Relaxed structures from a DFT study of the etch step *Ag + *Br → AgBr(g) (the Ag is an adatom, and takes Br from the terrace) on Ag(111) with 0.9 Br per nm² on its terrace

They can include metastable forms and reference structures, such as a clean host or a free molecule. Learned potentials proposed many of the starting structures, and made any amorphous part.

A slab (Ag65Br), relaxed in r2SCAN+rVV10 with the first 32 atoms held:
66
Lattice="11.5303 0 0 -5.7651 9.9855 0 0 0 22.5" pbc="T T F"
Ag 0 1.664 6
Ag 2.883 1.664 6
Ag 5.765 1.664 6
Ag 8.648 1.664 6
Ag -1.441 4.161 6
Ag 1.441 4.161 6
Ag 4.324 4.161 6
Ag 7.206 4.161 6
Ag -2.883 6.657 6
Ag 0 6.657 6
Ag 2.883 6.657 6
Ag 5.765 6.657 6
Ag -4.324 9.153 6
Ag -1.441 9.153 6
Ag 1.441 9.153 6
Ag 4.324 9.153 6
Ag 1.441 0.832 8.354
Ag 4.324 0.832 8.354
Ag 7.206 0.832 8.354
Ag 10.089 0.832 8.354
Ag 0 3.329 8.354
Ag 2.883 3.329 8.354
Ag 5.765 3.329 8.354
Ag 8.648 3.329 8.354
Ag -1.441 5.825 8.354
Ag 1.441 5.825 8.354
Ag 4.324 5.825 8.354
Ag 7.206 5.825 8.354
Ag -2.883 8.321 8.354
Ag 0 8.321 8.354
Ag 2.883 8.321 8.354
Ag 5.765 8.321 8.354
Ag 2.87 0.003 10.714
Ag 5.756 0.007 10.689
Ag 8.654 -0.001 10.711
Ag 11.526 0.003 10.72
Ag -1.438 2.493 10.705
Ag 1.433 2.492 10.714
Ag 4.319 2.499 10.667
Ag 7.195 2.501 10.692
Ag -0.003 4.997 10.699
Ag 2.881 4.989 10.69
Ag 5.758 4.99 10.693
Ag 8.637 4.994 10.692
Ag -4.33 7.503 10.707
Ag -1.445 7.493 10.7
Ag 1.432 7.49 10.69
Ag 4.322 7.504 10.711
Ag 5.788 1.65 13.032
Ag 2.879 1.668 13.027
Ag 8.625 1.683 13.028
Ag -1.456 4.181 13.038
Ag 4.317 4.195 13.035
Ag -2.879 6.647 13.044
Ag 5.765 6.638 13.029
Ag -0.009 6.661 13.046
Ag 2.862 6.655 13.031
Ag 1.422 9.147 13.033
Ag -0.014 1.724 13.062
Ag 1.442 4.178 13.058
Ag 7.195 4.16 13.069
Ag -4.285 9.122 13.069
Ag 4.269 9.13 13.069
Ag -1.431 9.156 13.064
Br 11.522 0.008 15.226
Ag 4.345 2.507 15.16

A slab (Ag65Br), relaxed in r2SCAN+rVV10 with the first 32 atoms held:
66
Lattice="11.5303 0 0 -5.7651 9.9855 0 0 0 22.5" pbc="T T F"
Ag 0 1.664 6
Ag 2.883 1.664 6
Ag 5.765 1.664 6
Ag 8.648 1.664 6
Ag -1.441 4.161 6
Ag 1.441 4.161 6
Ag 4.324 4.161 6
Ag 7.206 4.161 6
Ag -2.883 6.657 6
Ag 0 6.657 6
Ag 2.883 6.657 6
Ag 5.765 6.657 6
Ag -4.324 9.153 6
Ag -1.441 9.153 6
Ag 1.441 9.153 6
Ag 4.324 9.153 6
Ag 1.441 0.832 8.354
Ag 4.324 0.832 8.354
Ag 7.206 0.832 8.354
Ag 10.089 0.832 8.354
Ag 0 3.329 8.354
Ag 2.883 3.329 8.354
Ag 5.765 3.329 8.354
Ag 8.648 3.329 8.354
Ag -1.441 5.825 8.354
Ag 1.441 5.825 8.354
Ag 4.324 5.825 8.354
Ag 7.206 5.825 8.354
Ag -2.883 8.321 8.354
Ag 0 8.321 8.354
Ag 2.883 8.321 8.354
Ag 5.765 8.321 8.354
Ag -0.001 0.003 10.686
Ag 2.877 0.004 10.688
Ag 5.753 0.007 10.699
Ag 8.645 0.001 10.694
Ag 1.441 2.516 10.714
Ag 4.316 2.497 10.672
Ag 7.193 2.501 10.701
Ag 10.083 2.499 10.69
Ag 0.003 4.997 10.718
Ag 2.873 4.996 10.715
Ag 5.761 4.996 10.693
Ag 8.637 4.998 10.7
Ag -4.327 7.495 10.681
Ag -1.433 7.487 10.718
Ag 1.434 7.483 10.708
Ag 4.306 7.484 10.712
Ag 2.858 1.632 13.034
Ag -0.02 1.651 13.034
Ag 5.787 1.653 13.046
Ag 8.647 1.665 13.044
Ag -1.473 4.148 13.028
Ag 4.349 4.181 13.015
Ag -2.906 6.661 13.046
Ag 5.783 6.666 13.037
Ag -4.333 9.148 13.038
Ag 1.438 9.178 13.021
Ag 4.329 9.171 13.036
Ag 1.438 4.097 13.086
Ag 7.2 4.16 13.077
Ag -0.062 6.692 13.069
Ag 2.931 6.699 13.061
Ag -1.458 9.173 13.066
Ag 4.311 2.512 15.154
Br 1.44 5.853 15.219

A slab (Ag64), relaxed in r2SCAN+rVV10 with the first 32 atoms held:
64
Lattice="11.5303 0 0 -5.7651 9.9855 0 0 0 22.5" pbc="T T F"
Ag 0 1.664 6
Ag 2.883 1.664 6
Ag 5.765 1.664 6
Ag 8.648 1.664 6
Ag -1.441 4.161 6
Ag 1.441 4.161 6
Ag 4.324 4.161 6
Ag 7.206 4.161 6
Ag -2.883 6.657 6
Ag 0 6.657 6
Ag 2.883 6.657 6
Ag 5.765 6.657 6
Ag -4.324 9.153 6
Ag -1.441 9.153 6
Ag 1.441 9.153 6
Ag 4.324 9.153 6
Ag 1.441 0.832 8.354
Ag 4.324 0.832 8.354
Ag 7.206 0.832 8.354
Ag 10.089 0.832 8.354
Ag 0 3.329 8.354
Ag 2.883 3.329 8.354
Ag 5.765 3.329 8.354
Ag 8.648 3.329 8.354
Ag -1.441 5.825 8.354
Ag 1.441 5.825 8.354
Ag 4.324 5.825 8.354
Ag 7.206 5.825 8.354
Ag -2.883 8.321 8.354
Ag 0 8.321 8.354
Ag 2.883 8.321 8.354
Ag 5.765 8.321 8.354
Ag 2.875 0.004 10.695
Ag 5.757 0.004 10.694
Ag 8.64 0.003 10.695
Ag 11.522 0.005 10.696
Ag 1.435 2.502 10.694
Ag 4.316 2.5 10.695
Ag 7.196 2.501 10.696
Ag 10.079 2.501 10.695
Ag -0.008 4.997 10.694
Ag 2.874 4.997 10.695
Ag 5.758 4.998 10.697
Ag 8.64 4.999 10.695
Ag -1.448 7.494 10.695
Ag 1.433 7.493 10.694
Ag 4.317 7.493 10.695
Ag 7.199 7.495 10.694
Ag -0.009 1.67 13.041
Ag 2.875 1.669 13.039
Ag 5.755 1.667 13.034
Ag 8.638 1.668 13.045
Ag -1.451 4.166 13.045
Ag 1.435 4.167 13.036
Ag 4.316 4.167 13.032
Ag 7.199 4.164 13.041
Ag -2.891 6.662 13.042
Ag -0.009 6.662 13.042
Ag 2.873 6.663 13.033
Ag 5.759 6.665 13.04
Ag -4.333 9.158 13.043
Ag -1.45 9.158 13.038
Ag 1.431 9.159 13.043
Ag 4.313 9.159 13.04

A molecule (AgBr), relaxed in r2SCAN+rVV10:
2
AgBr
Ag 0.633 -0.997 -0.203
Br -0.633 0.997 0.203

A slab (Ag65Br), relaxed in r2SCAN+rVV10 with the first 32 atoms held:
66
Lattice="11.5303 0 0 -5.7651 9.9855 0 0 0 22.5" pbc="T T F"
Ag 0 1.664 6
Ag 2.883 1.664 6
Ag 5.765 1.664 6
Ag 8.648 1.664 6
Ag -1.441 4.161 6
Ag 1.441 4.161 6
Ag 4.324 4.161 6
Ag 7.206 4.161 6
Ag -2.883 6.657 6
Ag 0 6.657 6
Ag 2.883 6.657 6
Ag 5.765 6.657 6
Ag -4.324 9.153 6
Ag -1.441 9.153 6
Ag 1.441 9.153 6
Ag 4.324 9.153 6
Ag 1.441 0.832 8.354
Ag 4.324 0.832 8.354
Ag 7.206 0.832 8.354
Ag 10.089 0.832 8.354
Ag 0 3.329 8.354
Ag 2.883 3.329 8.354
Ag 5.765 3.329 8.354
Ag 8.648 3.329 8.354
Ag -1.441 5.825 8.354
Ag 1.441 5.825 8.354
Ag 4.324 5.825 8.354
Ag 7.206 5.825 8.354
Ag -2.883 8.321 8.354
Ag 0 8.321 8.354
Ag 2.883 8.321 8.354
Ag 5.765 8.321 8.354
Ag 5.754 0.006 10.719
Ag 8.642 0.007 10.695
Ag 11.522 0.009 10.699
Ag -1.443 2.504 10.695
Ag 1.43 2.508 10.679
Ag 4.324 2.498 10.688
Ag 7.191 2.493 10.716
Ag -2.882 4.997 10.685
Ag 0.003 4.995 10.704
Ag 2.87 5 10.684
Ag 5.76 4.997 10.691
Ag -1.441 7.507 10.713
Ag 1.44 7.488 10.705
Ag 4.313 7.49 10.707
Ag 7.2 7.486 10.689
Ag -2.881 9.977 10.685
Ag 2.826 1.62 12.943
Ag 8.663 1.671 13.04
Ag -1.447 4.171 13.039
Ag 4.337 4.211 13.006
Ag 7.216 4.182 13.033
Ag -2.888 6.658 13.042
Ag -0.005 6.664 13.049
Ag 5.762 6.669 13.048
Ag -4.354 9.136 13.023
Ag 1.461 9.144 13.037
Ag -0.008 1.677 13.062
Ag 5.798 1.694 13.068
Ag 1.418 4.19 13.087
Ag 2.876 6.655 13.079
Ag -1.448 9.129 13.089
Ag 4.318 9.159 13.052
Ag 2.948 3.192 15.128
Br 4.514 0.916 15.433

A slab (Ag65Br), relaxed in r2SCAN+rVV10 with the first 32 atoms held:
66
Lattice="11.5303 0 0 -5.7651 9.9855 0 0 0 22.5" pbc="T T F"
Ag 0 1.664 6
Ag 2.883 1.664 6
Ag 5.765 1.664 6
Ag 8.648 1.664 6
Ag -1.441 4.161 6
Ag 1.441 4.161 6
Ag 4.324 4.161 6
Ag 7.206 4.161 6
Ag -2.883 6.657 6
Ag 0 6.657 6
Ag 2.883 6.657 6
Ag 5.765 6.657 6
Ag -4.324 9.153 6
Ag -1.441 9.153 6
Ag 1.441 9.153 6
Ag 4.324 9.153 6
Ag 1.441 0.832 8.354
Ag 4.324 0.832 8.354
Ag 7.206 0.832 8.354
Ag 10.089 0.832 8.354
Ag 0 3.329 8.354
Ag 2.883 3.329 8.354
Ag 5.765 3.329 8.354
Ag 8.648 3.329 8.354
Ag -1.441 5.825 8.354
Ag 1.441 5.825 8.354
Ag 4.324 5.825 8.354
Ag 7.206 5.825 8.354
Ag -2.883 8.321 8.354
Ag 0 8.321 8.354
Ag 2.883 8.321 8.354
Ag 5.765 8.321 8.354
Ag 2.874 0.009 10.702
Ag 8.642 0 10.689
Ag 11.524 0.009 10.703
Ag 1.433 2.498 10.693
Ag 4.318 2.486 10.669
Ag 7.195 2.51 10.719
Ag 10.088 2.495 10.702
Ag 0.001 4.987 10.702
Ag 2.865 5.002 10.669
Ag 5.782 5.008 10.679
Ag 8.638 4.992 10.711
Ag -1.446 7.491 10.687
Ag 1.434 7.492 10.694
Ag 4.326 7.481 10.72
Ag 7.196 7.488 10.711
Ag -0.005 9.984 10.692
Ag 4.338 4.178 12.886
Ag 5.746 1.643 13.036
Ag 8.644 1.653 13.046
Ag -1.444 4.158 13.047
Ag -2.87 6.668 13.035
Ag -0.01 6.66 13.042
Ag 2.851 6.66 13.042
Ag -1.448 9.15 13.038
Ag -4.332 9.158 13.044
Ag 1.433 9.153 13.043
Ag 4.308 9.162 13.045
Ag 2.861 1.644 13.073
Ag -0.008 1.666 13.065
Ag 7.238 4.147 13.086
Ag 1.408 4.161 13.078
Ag 5.765 6.697 13.086
Ag 3.116 3.465 15.136
Br 5.654 4.913 15.369
